Relaxed structures: Pm-3m AuZn(110) on Cmcm YBO3(100)

4 cells of AuZn(110) on 1 of YBO3(100), with [001] along [010]; the film is strained by +3.8% and −0.7% in the plane and −2.0% along its normal. The learned potential PET-MAD placed the film on the substrate, for up to three pairs of terminations. DFT then relaxed up to 6 Å on each side of the interface, with the rest of the substrate held and the rest of the film rigid, and the same atoms of each slab alone.

The interface (24 Au, 24 B, 72 O, 24 Y and 24 Zn atoms), relaxed in r2SCAN+rVV10:
168
Lattice="6.5191 0 0 0 8.8158 0 0 0 48" pbc="T T F"
O 2.041 0.922 6.87
O 2.041 3.487 6.872
O 4.481 5.329 6.869
O 4.48 7.894 6.868
Y -0.001 0 7.199
Y 0.003 4.41 7.199
B 1.791 2.205 7.435
B 4.728 6.612 7.433
O 0.221 2.204 7.61
O 6.301 6.612 7.61
Y 3.259 0 8.664
Y 3.26 4.408 8.667
O 2.461 2.203 8.813
O 4.06 6.611 8.811
O 5.298 0.928 8.902
B 5.988 2.205 8.907
O 5.303 3.486 8.904
O 1.223 5.336 8.905
B 0.532 6.613 8.908
O 1.217 7.893 8.905
O 0.357 2.203 10.083
O 6.162 6.61 10.083
B 1.883 2.203 10.209
B 4.636 6.611 10.209
Y 0 0 10.829
O 2.224 0.961 10.832
O 2.225 3.446 10.83
Y 0 4.407 10.829
O 4.294 5.369 10.832
O 4.295 7.854 10.831
O 5.487 0.953 12.53
O 5.487 3.455 12.53
O 1.032 5.361 12.53
O 1.032 7.862 12.53
Y 3.26 0 12.587
Y 3.26 4.408 12.587
B 5.127 2.204 13.148
B 1.392 6.612 13.148
O 3.627 2.204 13.284
O 2.892 6.612 13.284
Y 0 0 14.514
O 2.052 0.935 14.514
B 2.76 2.204 14.514
O 5.753 2.204 14.514
O 2.052 3.472 14.514
Y 0 4.408 14.514
O 4.467 5.343 14.514
O 0.766 6.612 14.514
B 3.759 6.612 14.514
O 4.467 7.88 14.514
O 3.627 2.204 15.744
O 2.892 6.612 15.744
B 5.127 2.204 15.88
B 1.392 6.612 15.88
Y 3.26 0 16.441
Y 3.26 4.408 16.441
O 5.487 0.953 16.498
O 5.487 3.455 16.498
O 1.032 5.361 16.498
O 1.032 7.862 16.498
Y 0 0 18.241
O 2.228 0.953 18.184
O 2.228 3.455 18.184
Y 0 4.408 18.241
O 4.291 5.361 18.184
O 4.291 7.862 18.184
B 1.868 2.204 18.802
B 4.651 6.612 18.802
O 0.368 2.204 18.938
O 6.152 6.612 18.938
Y 3.26 0 20.168
O 5.312 0.935 20.168
O 2.494 2.204 20.168
B 6.02 2.204 20.168
O 5.312 3.472 20.168
Y 3.26 4.408 20.168
O 1.207 5.343 20.168
B 0.499 6.612 20.168
O 4.026 6.612 20.168
O 1.207 7.88 20.168
O 0.368 2.204 21.399
O 6.152 6.612 21.399
B 1.868 2.204 21.534
B 4.651 6.612 21.534
Y 0 0 22.095
Y 0 4.408 22.095
O 2.228 0.953 22.152
O 2.228 3.455 22.152
O 4.291 5.361 22.152
O 4.291 7.862 22.152
O 5.464 3.433 23.806
O 1.055 7.841 23.806
O 5.528 0.946 23.899
Y 3.265 4.38 23.873
O 0.991 5.354 23.899
Y 3.254 8.787 23.873
B 5.138 2.208 24.467
B 1.381 6.616 24.467
O 3.623 2.167 24.574
O 2.896 6.575 24.574
O 2.057 0.881 25.799
B 2.744 2.167 25.775
O 2.031 3.426 25.764
O 4.462 5.289 25.799
B 3.775 6.575 25.775
O 4.488 7.834 25.764
Y 6.5 0.027 25.912
O 5.726 2.29 25.86
Y 0.019 4.435 25.912
O 0.793 6.698 25.86
O 3.552 2.184 27.017
O 2.967 6.592 27.017
B 5.065 2.16 27.216
B 1.454 6.569 27.216
Y 3.213 4.386 27.587
Y 3.306 8.793 27.587
O 5.394 0.868 27.709
O 1.125 5.276 27.709
O 5.329 3.382 27.948
O 1.19 7.789 27.948
Zn 5.104 3.337 29.958
Zn 1.413 7.745 29.958
Au 3.125 1.262 30.321
Au 3.394 5.67 30.321
Au 0.225 1.289 30.395
Zn 1.7 3.555 30.384
Au 6.293 5.697 30.394
Zn 4.818 7.963 30.384
Zn 4.884 1.182 32.298
Zn 1.634 5.59 32.298
Au 3.426 3.461 32.447
Au 6.4 3.506 32.376
Au 0.118 7.914 32.377
Au 3.092 7.869 32.446
Zn 1.652 1.396 32.604
Zn 4.866 5.804 32.604
Zn 1.607 3.458 34.536
Zn 4.911 7.866 34.536
Au 3.373 1.296 34.586
Au 6.405 1.35 34.558
Zn 4.923 3.628 34.639
Au 3.146 5.704 34.586
Au 0.113 5.758 34.558
Zn 1.595 8.035 34.639
Zn 1.629 1.277 36.761
Zn 4.889 1.277 36.761
Au 0 3.481 36.761
Au 3.259 3.481 36.761
Zn 1.629 5.685 36.761
Zn 4.889 5.685 36.761
Au 0 7.889 36.761
Au 3.259 7.889 36.761
Au 0 1.274 38.896
Au 3.26 1.274 38.896
Zn 1.627 3.479 38.927
Zn 4.886 3.479 38.927
Au 0 5.681 38.896
Au 3.26 5.681 38.896
Zn 1.627 7.887 38.927
Zn 4.886 7.887 38.927
Zn 1.627 1.273 41.142
Zn 4.887 1.273 41.142
Au 3.255 3.476 41.05
Au 6.514 3.476 41.05
Zn 1.627 5.681 41.142
Zn 4.887 5.681 41.142
Au 3.255 7.884 41.05
Au 6.514 7.884 41.05

The strained slab of Pm-3m AuZn(110) alone (24 Au and 24 Zn atoms), relaxed in r2SCAN+rVV10:
48
Lattice="6.5191 0 0 0 8.8158 0 0 0 24" pbc="T T F"
Zn 1.625 3.4 6.526
Zn 4.894 3.525 6.526
Zn 4.881 7.808 6.524
Zn 1.639 7.934 6.525
Au 3.355 1.26 6.616
Au 6.427 1.256 6.618
Au 0.091 5.672 6.62
Au 3.166 5.662 6.617
Zn 1.631 1.257 8.647
Zn 4.888 5.666 8.649
Zn 4.889 1.26 8.79
Au 0.002 3.464 8.775
Au 3.259 3.463 8.772
Zn 1.631 5.668 8.79
Au 0 7.872 8.768
Au 3.262 7.871 8.779
Au 0.054 1.267 10.873
Au 3.206 1.266 10.874
Zn 4.889 3.431 10.923
Zn 1.631 3.509 10.924
Au 3.314 5.673 10.876
Au 6.466 5.675 10.873
Zn 1.628 7.839 10.923
Zn 4.894 7.917 10.924
Zn 1.632 1.281 13.073
Zn 4.891 1.281 13.073
Au 0.002 3.485 13.073
Au 3.261 3.485 13.073
Zn 1.632 5.689 13.073
Zn 4.891 5.689 13.073
Au 0.002 7.893 13.073
Au 3.261 7.893 13.073
Au 0.003 1.277 15.208
Au 3.262 1.277 15.208
Zn 1.629 3.483 15.239
Zn 4.889 3.483 15.239
Au 0.003 5.685 15.208
Au 3.262 5.685 15.208
Zn 1.629 7.891 15.239
Zn 4.889 7.891 15.239
Au 3.257 3.479 17.362
Au 6.516 3.479 17.362
Au 3.257 7.887 17.362
Au 6.516 7.887 17.362
Zn 1.63 1.277 17.454
Zn 4.889 1.277 17.454
Zn 1.63 5.684 17.454
Zn 4.889 5.684 17.454
